Relaxed surfaces of Fe2B7 (Pbam)

Miller indices refer to the conventional cell with roughly a = 10.6 Å, b = 16.9 Å, c = 2.9 Å. A slab's termination, or an adsorbate's site, needn't be the most stable one. Unless it was free, the lattice is the bulk crystal's, which may come from another functional.

A (130) slab with Fe8 beyond the crystal's formula (112 B and 40 Fe atoms, net moment 5.8 μB), relaxed in r2SCAN:
152
Lattice="2.8667 0 0 0 35.9947 0 0 0 26.0863" pbc="T T F"
B 0 18.457 7.411
B 1.433 19.082 7.613
Fe 0 1.94 7.995
Fe 1.433 17.006 8.02
Fe 1.433 35.773 8.086
Fe 0 20.546 8.153
B 1.433 27.781 8.425
B 0 34.457 8.494
B 0 4.098 8.73
B 0 13.11 8.658
B 1.433 33.606 8.695
B 1.433 3.185 8.847
Fe 0 8.015 8.835
Fe 1.433 11.553 8.808
B 0 28.491 8.84
B 0 22.632 8.876
Fe 1.433 29.792 8.928
B 0 5.735 8.996
B 0 9.984 8.972
Fe 0 26.458 9.014
B 0 24.238 9.123
B 1.433 21.641 9.208
B 0 32.878 9.194
B 0 14.628 9.316
B 1.433 1.421 9.388
B 1.433 6.632 9.448
B 1.433 13.56 9.629
B 0 16.298 9.571
Fe 0 18.504 9.55
B 1.433 32.05 9.613
B 1.433 25.081 9.742
B 1.433 20.034 9.979
Fe 0 0.122 10.238
Fe 1.433 4.816 10.32
B 1.433 8.074 10.288
B 1.433 17.13 10.251
Fe 0 2.684 10.444
B 0 10.98 10.368
Fe 1.433 23.242 10.477
B 1.433 26.54 10.534
B 0 29.48 10.493
B 0 9.139 10.611
B 1.433 12.03 10.674
B 1.433 30.6 10.663
B 0 27.59 10.907
Fe 1.433 33.913 10.866
Fe 1.433 15.281 10.953
B 1.433 21.366 11.029
B 1.433 18.558 11.141
B 1.433 1.33 11.23
B 1.433 6.616 11.424
B 1.433 32.054 11.447
B 1.433 13.416 11.5
B 1.433 25.026 11.623
B 0 5.549 11.725
Fe 0 19.995 11.671
B 0 22.127 11.721
B 1.433 2.868 11.926
B 0 10.123 12.008
B 0 23.851 11.983
B 1.433 35.788 12.01
B 0 32.942 12.138
B 0 34.747 12.07
B 0 3.883 12.187
Fe 1.433 8.614 12.217
B 0 14.207 12.238
B 1.433 17.003 12.152
B 0 28.667 12.25
Fe 0 12.087 12.278
B 0 15.893 12.339
Fe 0 30.741 12.259
Fe 1.433 27.047 12.433
B 0 6.987 12.564
B 0 25.377 12.681
B 1.433 18.75 12.883
B 1.433 10.575 13.018
B 1.433 1.376 13.068
B 1.433 29.197 13.203
B 0 22.569 13.405
B 0 4.965 13.522
Fe 1.433 20.9 13.653
B 0 32.053 13.747
Fe 0 17.206 13.827
B 0 19.28 13.836
B 0 33.74 13.848
Fe 0 35.859 13.808
Fe 1.433 3.338 13.869
B 0 8.069 13.9
B 0 15.005 13.948
B 1.433 30.944 13.934
B 0 13.2 14.016
B 0 1.829 14.078
B 1.433 12.158 14.076
B 0 24.096 14.104
B 1.433 9.084 14.161
B 0 6.403 14.362
B 0 25.819 14.365
Fe 0 27.951 14.415
B 1.433 22.92 14.463
B 1.433 15.892 14.639
B 1.433 34.531 14.586
B 1.433 5.336 14.662
B 1.433 10.622 14.856
B 1.433 29.389 14.945
B 1.433 26.58 15.057
Fe 1.433 32.665 15.134
Fe 1.433 14.034 15.22
B 0 20.357 15.179
B 1.433 17.347 15.423
B 1.433 35.916 15.413
B 0 2.813 15.475
Fe 0 9.267 15.642
B 0 18.466 15.593
B 1.433 21.406 15.552
Fe 1.433 24.704 15.609
B 0 0.972 15.719
B 1.433 3.878 15.798
Fe 1.433 7.136 15.766
Fe 0 11.83 15.848
B 1.433 30.817 15.836
B 1.433 27.912 16.107
B 1.433 22.866 16.344
B 1.433 15.897 16.473
Fe 0 29.443 16.536
B 0 31.649 16.515
B 1.433 34.387 16.458
B 1.433 5.32 16.638
B 1.433 10.53 16.699
B 0 33.319 16.771
B 0 15.069 16.892
B 1.433 26.305 16.878
B 0 23.709 16.963
B 0 1.967 17.115
B 0 6.217 17.091
Fe 0 21.489 17.072
B 1.433 8.767 17.239
Fe 1.433 18.154 17.158
B 0 19.455 17.246
B 0 25.315 17.21
Fe 1.433 0.399 17.278
Fe 0 3.937 17.251
B 0 7.854 17.356
B 1.433 14.341 17.391
B 0 34.836 17.428
B 0 13.49 17.592
B 1.433 20.166 17.662
Fe 0 27.4 17.933
Fe 1.433 12.173 18
Fe 0 10.012 18.091
Fe 1.433 30.941 18.066
B 1.433 28.865 18.473
B 0 29.49 18.675

A (010) slab (56 B and 16 Fe atoms, net moment 1.6 μB), relaxed in r2SCAN with the first 45 atoms held:
72
Lattice="2.8667 0 0 0 10.5785 0 0 0 31.0241" pbc="T T F"
B 1.433 10.014 10.115
B 1.433 1.312 10.265
B 0 9.116 10.632
B 0 2.198 10.925
B 1.433 6.434 11.245
B 1.433 4.818 11.292
B 0 7.537 11.476
Fe 0 0.337 11.645
B 0 3.762 11.609
Fe 0 5.626 12.61
B 0 9.051 12.646
B 0 2.247 12.779
B 1.433 1.145 13.01
B 1.433 10.108 12.962
B 0 7.487 13.33
B 0 3.827 13.622
B 1.433 6.601 13.99
B 1.433 4.725 14.14
Fe 1.433 8.691 14.31
Fe 1.433 2.471 14.408
B 1.433 0.268 14.661
B 0 1.062 15.441
B 0 9.972 15.462
B 1.433 5.686 15.562
B 1.433 7.341 15.75
Fe 0 4.126 15.808
B 0 8.34 15.996
B 0 2.238 16.752
Fe 0 6.453 16.939
B 1.433 3.237 16.997
B 1.433 4.892 17.185
B 0 0.607 17.285
B 0 9.516 17.306
B 1.433 10.31 18.086
Fe 1.433 8.107 18.339
Fe 1.433 1.887 18.437
B 1.433 5.854 18.607
B 1.433 3.978 18.757
B 0 6.752 19.125
B 0 3.091 19.417
B 1.433 9.434 19.737
B 1.433 0.471 19.785
B 0 8.331 19.968
B 0 1.528 20.101
Fe 0 4.952 20.137
B 1.433 10.156 7.135
Fe 0 1.12 7.257
B 1.433 8.377 7.451
B 0 7.521 7.734
B 0 3.116 8.315
B 1.433 2.109 8.415
Fe 0 9.472 8.454
B 1.433 0.429 8.695
B 0 4.653 8.828
B 0 6.288 8.817
B 1.433 5.527 9.603
Fe 1.433 7.77 9.82
Fe 1.433 3.368 10.005
Fe 0 10.24 21.074
B 0 6.861 21.16
B 0 3.013 21.262
B 1.433 5.775 21.445
B 1.433 4.126 21.486
B 0 8.427 21.981
B 0 1.427 22.124
B 1.433 9.375 22.53
B 1.433 0.446 22.578
Fe 1.433 7.17 22.826
Fe 1.433 2.739 22.882
B 1.433 4.977 23.141
B 0 4.138 23.696
B 0 5.813 23.675

A (010) slab (56 B and 16 Fe atoms, net moment 1.6 μB), relaxed in r2SCAN with the first 57 atoms held:
72
Lattice="2.8667 0 0 0 10.5785 0 0 0 31.0241" pbc="T T F"
B 0 4.138 6.078
B 0 5.813 6.099
B 1.433 4.977 6.633
Fe 1.433 2.739 6.892
Fe 1.433 7.17 6.948
B 1.433 0.446 7.196
B 1.433 9.375 7.244
B 0 1.427 7.65
B 0 8.427 7.794
B 1.433 4.126 8.288
B 1.433 5.775 8.329
B 0 3.013 8.512
B 0 6.861 8.614
Fe 0 10.24 8.7
Fe 0 4.952 9.637
B 0 1.528 9.673
B 0 8.331 9.806
B 1.433 0.471 9.989
B 1.433 9.434 10.037
B 0 3.091 10.357
B 0 6.752 10.649
B 1.433 3.978 11.017
B 1.433 5.854 11.167
Fe 1.433 1.887 11.337
Fe 1.433 8.107 11.435
B 1.433 10.31 11.688
B 0 0.607 12.489
B 0 9.516 12.468
B 1.433 4.892 12.589
B 1.433 3.237 12.777
Fe 0 6.453 12.835
B 0 2.238 13.023
B 0 8.34 13.779
Fe 0 4.126 13.966
B 1.433 7.341 14.024
B 1.433 5.686 14.212
B 0 1.062 14.334
B 0 9.972 14.312
B 1.433 0.268 15.113
Fe 1.433 2.471 15.366
Fe 1.433 8.691 15.464
B 1.433 4.725 15.634
B 1.433 6.601 15.784
B 0 3.827 16.152
B 0 7.487 16.444
B 1.433 1.145 16.764
B 1.433 10.108 16.812
B 0 2.247 16.995
B 0 9.051 17.128
Fe 0 5.626 17.164
Fe 0 0.337 18.129
B 0 3.762 18.165
B 0 7.537 18.299
B 1.433 4.818 18.482
B 1.433 6.434 18.529
B 0 2.198 18.849
B 0 9.116 19.142
B 1.433 1.323 19.528
B 1.433 10.056 19.649
Fe 1.433 3.371 19.772
Fe 1.433 7.775 19.954
B 1.433 5.53 20.171
B 0 4.659 20.947
B 0 6.294 20.955
B 1.433 0.441 21.088
Fe 0 9.482 21.315
B 1.433 2.122 21.374
B 0 3.126 21.468
B 0 7.53 22.033
B 1.433 8.384 22.317
Fe 0 1.125 22.526
B 1.433 10.159 22.641

A (010) slab with CH3 added as an adsorbate (112 B, 1 C, 32 Fe and 3 H atoms, net moment 2.1 μB), relaxed in r2SCAN with the first 116 atoms held:
148
Lattice="5.7334 0 0 0 10.5785 0 0 0 31.0241" pbc="T T F"
B 1.433 10.156 5.885
B 4.3 10.156 5.885
Fe 0 1.12 6.007
Fe 2.867 1.12 6.007
B 1.433 8.377 6.201
B 4.3 8.377 6.201
B 0 7.521 6.484
B 2.867 7.521 6.484
B 0 3.116 7.065
B 2.867 3.116 7.065
B 1.433 2.109 7.165
B 4.3 2.109 7.165
Fe 0 9.472 7.204
Fe 2.867 9.472 7.204
B 1.433 0.429 7.445
B 4.3 0.429 7.445
B 0 4.653 7.578
B 2.867 4.653 7.578
B 0 6.288 7.567
B 2.867 6.288 7.567
B 1.433 5.527 8.353
B 4.3 5.527 8.353
Fe 1.433 7.77 8.57
Fe 4.3 7.77 8.57
Fe 1.433 3.368 8.755
Fe 4.3 3.368 8.755
B 1.433 10.014 8.865
B 4.3 10.014 8.865
B 1.433 1.312 9.015
B 4.3 1.312 9.015
B 0 9.116 9.382
B 2.867 9.116 9.382
B 0 2.198 9.675
B 2.867 2.198 9.675
B 1.433 4.818 10.042
B 4.3 4.818 10.042
B 1.433 6.434 9.995
B 4.3 6.434 9.995
B 0 7.537 10.226
B 2.867 7.537 10.226
Fe 0 0.337 10.395
Fe 2.867 0.337 10.395
B 0 3.762 10.359
B 2.867 3.762 10.359
Fe 0 5.626 11.36
Fe 2.867 5.626 11.36
B 0 9.051 11.396
B 2.867 9.051 11.396
B 0 2.247 11.529
B 2.867 2.247 11.529
B 1.433 10.108 11.712
B 4.3 10.108 11.712
B 1.433 1.145 11.76
B 4.3 1.145 11.76
B 0 7.487 12.08
B 2.867 7.487 12.08
B 0 3.827 12.372
B 2.867 3.827 12.372
B 1.433 6.601 12.74
B 4.3 6.601 12.74
B 1.433 4.725 12.89
B 4.3 4.725 12.89
Fe 1.433 8.691 13.06
Fe 4.3 8.691 13.06
Fe 1.433 2.471 13.158
Fe 4.3 2.471 13.158
B 1.433 0.268 13.411
B 4.3 0.268 13.411
B 0 1.062 14.191
B 2.867 1.062 14.191
B 0 9.972 14.212
B 2.867 9.972 14.212
B 1.433 5.686 14.312
B 4.3 5.686 14.312
B 1.433 7.341 14.5
B 4.3 7.341 14.5
Fe 0 4.126 14.558
Fe 2.867 4.126 14.558
B 0 8.34 14.746
B 2.867 8.34 14.746
B 0 2.238 15.502
B 2.867 2.238 15.502
B 1.433 3.237 15.747
B 4.3 3.237 15.747
Fe 0 6.453 15.689
Fe 2.867 6.453 15.689
B 1.433 4.892 15.935
B 4.3 4.892 15.935
B 0 0.607 16.035
B 2.867 0.607 16.035
B 0 9.516 16.056
B 2.867 9.516 16.056
B 1.433 10.31 16.836
B 4.3 10.31 16.836
Fe 1.433 8.107 17.089
Fe 4.3 8.107 17.089
Fe 1.433 1.887 17.187
Fe 4.3 1.887 17.187
B 1.433 5.854 17.357
B 4.3 5.854 17.357
B 1.433 3.978 17.507
B 4.3 3.978 17.507
B 0 6.752 17.875
B 2.867 6.752 17.875
B 0 3.091 18.167
B 2.867 3.091 18.167
B 1.433 0.471 18.535
B 4.3 0.471 18.535
B 1.433 9.434 18.487
B 4.3 9.434 18.487
B 0 8.331 18.718
B 2.867 8.331 18.718
B 0 1.528 18.851
B 2.867 1.528 18.851
Fe 0 4.952 18.887
Fe 2.867 4.952 18.887
Fe 0 10.24 19.824
Fe 2.867 10.241 19.821
B 0 6.86 19.911
B 2.867 6.852 19.921
B 0 3.007 20.013
B 2.867 3.015 20.005
B 1.428 4.118 20.238
B 4.306 4.118 20.238
B 1.425 5.763 20.21
B 4.309 5.763 20.21
B 0 8.431 20.72
B 2.867 8.428 20.719
B 0 1.425 20.89
B 2.867 1.425 20.863
B 1.433 0.444 21.327
B 4.301 0.444 21.327
B 1.434 9.374 21.278
B 4.299 9.374 21.278
Fe 1.444 2.731 21.618
Fe 4.289 2.731 21.618
Fe 1.435 7.18 21.575
Fe 4.298 7.18 21.575
B 1.434 4.956 21.895
B 4.299 4.956 21.895
B 0 5.851 22.335
B 2.867 4.138 22.439
B 2.867 5.805 22.424
B 0 4.168 22.703
C 0 3.934 24.298
H 0.002 2.871 24.544
H 0.885 4.372 24.765
H 4.847 4.369 24.765

A (010) slab with CH3 added as an adsorbate (112 B, 1 C, 32 Fe and 3 H atoms, net moment 2.5 μB), relaxed in r2SCAN with the first 114 atoms held:
148
Lattice="5.7334 0 0 0 10.5785 0 0 0 31.0241" pbc="T T F"
B 0 4.138 6.078
B 2.867 4.138 6.078
B 0 5.813 6.099
B 2.867 5.813 6.099
B 1.433 4.977 6.633
B 4.3 4.977 6.633
Fe 1.433 2.739 6.892
Fe 4.3 2.739 6.892
Fe 1.433 7.17 6.948
Fe 4.3 7.17 6.948
B 1.433 0.446 7.196
B 4.3 0.446 7.196
B 1.433 9.375 7.244
B 4.3 9.375 7.244
B 0 1.427 7.65
B 2.867 1.427 7.65
B 0 8.427 7.794
B 2.867 8.427 7.794
B 1.433 4.126 8.288
B 4.3 4.126 8.288
B 1.433 5.775 8.329
B 4.3 5.775 8.329
B 0 3.013 8.512
B 2.867 3.013 8.512
B 0 6.861 8.614
B 2.867 6.861 8.614
Fe 0 10.24 8.7
Fe 2.867 10.24 8.7
Fe 0 4.952 9.637
Fe 2.867 4.952 9.637
B 0 1.528 9.673
B 2.867 1.528 9.673
B 0 8.331 9.806
B 2.867 8.331 9.806
B 1.433 0.471 9.989
B 4.3 0.471 9.989
B 1.433 9.434 10.037
B 4.3 9.434 10.037
B 0 3.091 10.357
B 2.867 3.091 10.357
B 0 6.752 10.649
B 2.867 6.752 10.649
B 1.433 3.978 11.017
B 4.3 3.978 11.017
B 1.433 5.854 11.167
B 4.3 5.854 11.167
Fe 1.433 1.887 11.337
Fe 4.3 1.887 11.337
Fe 1.433 8.107 11.435
Fe 4.3 8.107 11.435
B 1.433 10.31 11.688
B 4.3 10.31 11.688
B 0 0.607 12.489
B 2.867 0.607 12.489
B 0 9.516 12.468
B 2.867 9.516 12.468
B 1.433 4.892 12.589
B 4.3 4.892 12.589
B 1.433 3.237 12.777
B 4.3 3.237 12.777
Fe 0 6.453 12.835
Fe 2.867 6.453 12.835
B 0 2.238 13.023
B 2.867 2.238 13.023
B 0 8.34 13.779
B 2.867 8.34 13.779
Fe 0 4.126 13.966
Fe 2.867 4.126 13.966
B 1.433 7.341 14.024
B 4.3 7.341 14.024
B 1.433 5.686 14.212
B 4.3 5.686 14.212
B 0 1.062 14.334
B 2.867 1.062 14.334
B 0 9.972 14.312
B 2.867 9.972 14.312
B 1.433 0.268 15.113
B 4.3 0.268 15.113
Fe 1.433 2.471 15.366
Fe 4.3 2.471 15.366
Fe 1.433 8.691 15.464
Fe 4.3 8.691 15.464
B 1.433 4.725 15.634
B 4.3 4.725 15.634
B 1.433 6.601 15.784
B 4.3 6.601 15.784
B 0 3.827 16.152
B 2.867 3.827 16.152
B 0 7.487 16.444
B 2.867 7.487 16.444
B 1.433 1.145 16.764
B 4.3 1.145 16.764
B 1.433 10.108 16.812
B 4.3 10.108 16.812
B 0 2.247 16.995
B 2.867 2.247 16.995
B 0 9.051 17.128
B 2.867 9.051 17.128
Fe 0 5.626 17.164
Fe 2.867 5.626 17.164
Fe 0 0.337 18.129
Fe 2.867 0.337 18.129
B 0 3.762 18.165
B 2.867 3.762 18.165
B 0 7.537 18.299
B 2.867 7.537 18.299
B 1.433 4.818 18.482
B 4.3 4.818 18.482
B 1.433 6.434 18.529
B 4.3 6.434 18.529
B 0 2.198 18.849
B 2.867 2.198 18.849
B 0 9.116 19.142
B 2.867 9.116 19.142
B 1.433 1.316 19.533
B 4.3 1.317 19.512
B 4.3 10.065 19.643
B 1.433 10.049 19.669
Fe 1.433 3.369 19.77
Fe 4.3 3.367 19.77
Fe 1.433 7.794 19.915
Fe 4.3 7.772 19.979
B 1.433 5.54 20.168
B 4.3 5.521 20.166
B 0.003 4.662 20.94
B 2.864 4.662 20.94
B 0.001 6.292 20.948
B 2.866 6.292 20.948
B 1.433 0.431 21.121
B 4.3 0.444 21.096
B 1.433 2.112 21.346
Fe 0.009 9.462 21.34
Fe 2.857 9.462 21.34
B 4.3 2.135 21.37
B 0.007 3.131 21.456
B 2.86 3.131 21.455
B 2.927 7.517 22.032
B 5.674 7.517 22.033
B 1.433 8.262 22.174
B 4.3 8.427 22.385
Fe 2.894 1.173 22.492
Fe 5.706 1.173 22.492
B 4.3 10.157 22.614
B 1.433 10.128 22.667
C 1.432 0.13 24.161
H 0.543 0.744 24.442
H 2.323 0.741 24.444
H 1.43 9.887 24.881

A (010) slab with O added as an adsorbate (112 B, 32 Fe and 1 O atoms, net moment 3.3 μB), relaxed in r2SCAN with the first 114 atoms held:
145
Lattice="5.7334 0 0 0 10.5785 0 0 0 31.0241" pbc="T T F"
B 0 4.138 6.078
B 2.867 4.138 6.078
B 0 5.813 6.099
B 2.867 5.813 6.099
B 1.433 4.977 6.633
B 4.3 4.977 6.633
Fe 1.433 2.739 6.892
Fe 4.3 2.739 6.892
Fe 1.433 7.17 6.948
Fe 4.3 7.17 6.948
B 1.433 0.446 7.196
B 4.3 0.446 7.196
B 1.433 9.375 7.244
B 4.3 9.375 7.244
B 0 1.427 7.65
B 2.867 1.427 7.65
B 0 8.427 7.794
B 2.867 8.427 7.794
B 1.433 4.126 8.288
B 4.3 4.126 8.288
B 1.433 5.775 8.329
B 4.3 5.775 8.329
B 0 3.013 8.512
B 2.867 3.013 8.512
B 0 6.861 8.614
B 2.867 6.861 8.614
Fe 0 10.24 8.7
Fe 2.867 10.24 8.7
Fe 0 4.952 9.637
Fe 2.867 4.952 9.637
B 0 1.528 9.673
B 2.867 1.528 9.673
B 0 8.331 9.806
B 2.867 8.331 9.806
B 1.433 0.471 9.989
B 4.3 0.471 9.989
B 1.433 9.434 10.037
B 4.3 9.434 10.037
B 0 3.091 10.357
B 2.867 3.091 10.357
B 0 6.752 10.649
B 2.867 6.752 10.649
B 1.433 3.978 11.017
B 4.3 3.978 11.017
B 1.433 5.854 11.167
B 4.3 5.854 11.167
Fe 1.433 1.887 11.337
Fe 4.3 1.887 11.337
Fe 1.433 8.107 11.435
Fe 4.3 8.107 11.435
B 1.433 10.31 11.688
B 4.3 10.31 11.688
B 0 0.607 12.489
B 2.867 0.607 12.489
B 0 9.516 12.468
B 2.867 9.516 12.468
B 1.433 4.892 12.589
B 4.3 4.892 12.589
B 1.433 3.237 12.777
B 4.3 3.237 12.777
Fe 0 6.453 12.835
Fe 2.867 6.453 12.835
B 0 2.238 13.023
B 2.867 2.238 13.023
B 0 8.34 13.779
B 2.867 8.34 13.779
Fe 0 4.126 13.966
Fe 2.867 4.126 13.966
B 1.433 7.341 14.024
B 4.3 7.341 14.024
B 1.433 5.686 14.212
B 4.3 5.686 14.212
B 0 1.062 14.334
B 2.867 1.062 14.334
B 0 9.972 14.312
B 2.867 9.972 14.312
B 1.433 0.268 15.113
B 4.3 0.268 15.113
Fe 1.433 2.471 15.366
Fe 4.3 2.471 15.366
Fe 1.433 8.691 15.464
Fe 4.3 8.691 15.464
B 1.433 4.725 15.634
B 4.3 4.725 15.634
B 1.433 6.601 15.784
B 4.3 6.601 15.784
B 0 3.827 16.152
B 2.867 3.827 16.152
B 0 7.487 16.444
B 2.867 7.487 16.444
B 1.433 1.145 16.764
B 4.3 1.145 16.764
B 1.433 10.108 16.812
B 4.3 10.108 16.812
B 0 2.247 16.995
B 2.867 2.247 16.995
B 0 9.051 17.128
B 2.867 9.051 17.128
Fe 0 5.626 17.164
Fe 2.867 5.626 17.164
Fe 0 0.337 18.129
Fe 2.867 0.337 18.129
B 0 3.762 18.165
B 2.867 3.762 18.165
B 0 7.537 18.299
B 2.867 7.537 18.299
B 1.433 4.818 18.482
B 4.3 4.818 18.482
B 1.433 6.434 18.529
B 4.3 6.434 18.529
B 0 2.198 18.849
B 2.867 2.198 18.849
B 0 9.116 19.142
B 2.867 9.116 19.142
B 1.433 1.315 19.522
B 4.3 1.312 19.517
B 4.3 10.068 19.647
B 1.433 10.054 19.662
Fe 1.434 3.372 19.766
Fe 4.3 3.362 19.774
Fe 1.433 7.795 19.907
Fe 4.3 7.779 19.984
B 1.434 5.543 20.169
B 4.3 5.52 20.166
B 0.002 4.664 20.944
B 2.864 4.664 20.944
B 0.002 6.295 20.949
B 2.865 6.295 20.95
B 1.434 0.445 21.081
B 4.3 0.437 21.105
B 1.433 2.101 21.34
B 4.3 2.144 21.381
Fe 0.043 9.47 21.364
Fe 2.825 9.47 21.364
B 0.017 3.135 21.465
B 2.85 3.135 21.465
B 2.957 7.51 22.042
B 5.645 7.51 22.042
B 1.434 8.187 22.156
B 4.301 8.452 22.418
Fe 2.931 1.186 22.558
Fe 5.669 1.186 22.558
B 4.301 10.148 22.629
B 1.434 10.14 22.712
O 1.434 0.378 23.776

A (010) slab with O added as an adsorbate (112 B, 32 Fe and 1 O atoms, net moment 4.2 μB), relaxed in r2SCAN with the first 116 atoms held:
145
Lattice="5.7334 0 0 0 10.5785 0 0 0 31.0241" pbc="T T F"
B 1.433 10.156 5.885
B 4.3 10.156 5.885
Fe 0 1.12 6.007
Fe 2.867 1.12 6.007
B 1.433 8.377 6.201
B 4.3 8.377 6.201
B 0 7.521 6.484
B 2.867 7.521 6.484
B 0 3.116 7.065
B 2.867 3.116 7.065
B 1.433 2.109 7.165
B 4.3 2.109 7.165
Fe 0 9.472 7.204
Fe 2.867 9.472 7.204
B 1.433 0.429 7.445
B 4.3 0.429 7.445
B 0 4.653 7.578
B 2.867 4.653 7.578
B 0 6.288 7.567
B 2.867 6.288 7.567
B 1.433 5.527 8.353
B 4.3 5.527 8.353
Fe 1.433 7.77 8.57
Fe 4.3 7.77 8.57
Fe 1.433 3.368 8.755
Fe 4.3 3.368 8.755
B 1.433 10.014 8.865
B 4.3 10.014 8.865
B 1.433 1.312 9.015
B 4.3 1.312 9.015
B 0 9.116 9.382
B 2.867 9.116 9.382
B 0 2.198 9.675
B 2.867 2.198 9.675
B 1.433 4.818 10.042
B 4.3 4.818 10.042
B 1.433 6.434 9.995
B 4.3 6.434 9.995
B 0 7.537 10.226
B 2.867 7.537 10.226
Fe 0 0.337 10.395
Fe 2.867 0.337 10.395
B 0 3.762 10.359
B 2.867 3.762 10.359
Fe 0 5.626 11.36
Fe 2.867 5.626 11.36
B 0 9.051 11.396
B 2.867 9.051 11.396
B 0 2.247 11.529
B 2.867 2.247 11.529
B 1.433 10.108 11.712
B 4.3 10.108 11.712
B 1.433 1.145 11.76
B 4.3 1.145 11.76
B 0 7.487 12.08
B 2.867 7.487 12.08
B 0 3.827 12.372
B 2.867 3.827 12.372
B 1.433 6.601 12.74
B 4.3 6.601 12.74
B 1.433 4.725 12.89
B 4.3 4.725 12.89
Fe 1.433 8.691 13.06
Fe 4.3 8.691 13.06
Fe 1.433 2.471 13.158
Fe 4.3 2.471 13.158
B 1.433 0.268 13.411
B 4.3 0.268 13.411
B 0 1.062 14.191
B 2.867 1.062 14.191
B 0 9.972 14.212
B 2.867 9.972 14.212
B 1.433 5.686 14.312
B 4.3 5.686 14.312
B 1.433 7.341 14.5
B 4.3 7.341 14.5
Fe 0 4.126 14.558
Fe 2.867 4.126 14.558
B 0 8.34 14.746
B 2.867 8.34 14.746
B 0 2.238 15.502
B 2.867 2.238 15.502
B 1.433 3.237 15.747
B 4.3 3.237 15.747
Fe 0 6.453 15.689
Fe 2.867 6.453 15.689
B 1.433 4.892 15.935
B 4.3 4.892 15.935
B 0 0.607 16.035
B 2.867 0.607 16.035
B 0 9.516 16.056
B 2.867 9.516 16.056
B 1.433 10.31 16.836
B 4.3 10.31 16.836
Fe 1.433 8.107 17.089
Fe 4.3 8.107 17.089
Fe 1.433 1.887 17.187
Fe 4.3 1.887 17.187
B 1.433 5.854 17.357
B 4.3 5.854 17.357
B 1.433 3.978 17.507
B 4.3 3.978 17.507
B 0 6.752 17.875
B 2.867 6.752 17.875
B 0 3.091 18.167
B 2.867 3.091 18.167
B 1.433 0.471 18.535
B 4.3 0.471 18.535
B 1.433 9.434 18.487
B 4.3 9.434 18.487
B 0 8.331 18.718
B 2.867 8.331 18.718
B 0 1.528 18.851
B 2.867 1.528 18.851
Fe 0 4.952 18.887
Fe 2.867 4.952 18.887
Fe 0.021 10.238 19.83
Fe 2.845 10.238 19.83
B 0.001 6.853 19.907
B 2.865 6.853 19.907
B 0.001 3.017 20.009
B 2.866 3.016 20.009
B 1.433 4.128 20.222
B 4.3 4.13 20.234
B 1.433 5.765 20.18
B 4.3 5.771 20.192
B 2.881 8.404 20.717
B 5.719 8.404 20.717
B 2.885 1.451 20.86
B 5.715 1.451 20.86
B 4.299 0.443 21.34
B 4.3 9.375 21.296
B 1.433 0.578 21.44
B 1.433 9.256 21.366
Fe 1.433 2.764 21.617
Fe 4.3 2.751 21.628
Fe 1.433 7.13 21.553
Fe 4.3 7.166 21.569
B 1.433 4.973 21.88
B 4.3 4.979 21.886
B 0.004 5.81 22.428
B 2.862 5.81 22.428
O 1.433 10.168 22.432
B -0.001 4.145 22.45
B 2.866 4.145 22.45
